Relaxed crystal structures

KNa2 (P63/mmc), relaxed in r2SCAN:
{"group": "P6_3/mmc", "cell": {"a": 7.471, "c": 12.258}, "sites": [["K", "4f", "1/3", "2/3", 0.0623], ["Na", "2a", 0, 0, 0], ["Na", "6h", 0.8325, 0.665, 0.25]]}

BaSn2 (P-3m1), relaxed in r2SCAN:
{"group": "P-3m1", "cell": {"a": 4.705, "c": 5.623}, "sites": [["Ba", "1a", 0, 0, 0], ["Sn", "2d", "1/3", "2/3", 0.3972]]}

BaSn2 (P63/mmc), relaxed in r2SCAN:
{"group": "P6_3/mmc", "cell": {"a": 6.335, "c": 11.011}, "sites": [["Ba", "4f", "1/3", "2/3", 0.0686], ["Sn", "2a", 0, 0, 0], ["Sn", "6h", 0.8314, 0.6628, 0.25]]}

KNa2 (P-3m1), relaxed in r2SCAN:
{"group": "P-3m1", "cell": {"a": 6.483, "c": 4.03}, "sites": [["K", "1a", 0, 0, 0], ["Na", "2d", "1/3", "2/3", 0.3781]]}

Na2Ba (P6/mmm), relaxed in r2SCAN:
{"group": "P6/mmm", "cell": {"a": 6.148, "c": 4.483}, "sites": [["Na", "2c", "1/3", "2/3", 0], ["Ba", "1b", 0, 0, 0.5]]}
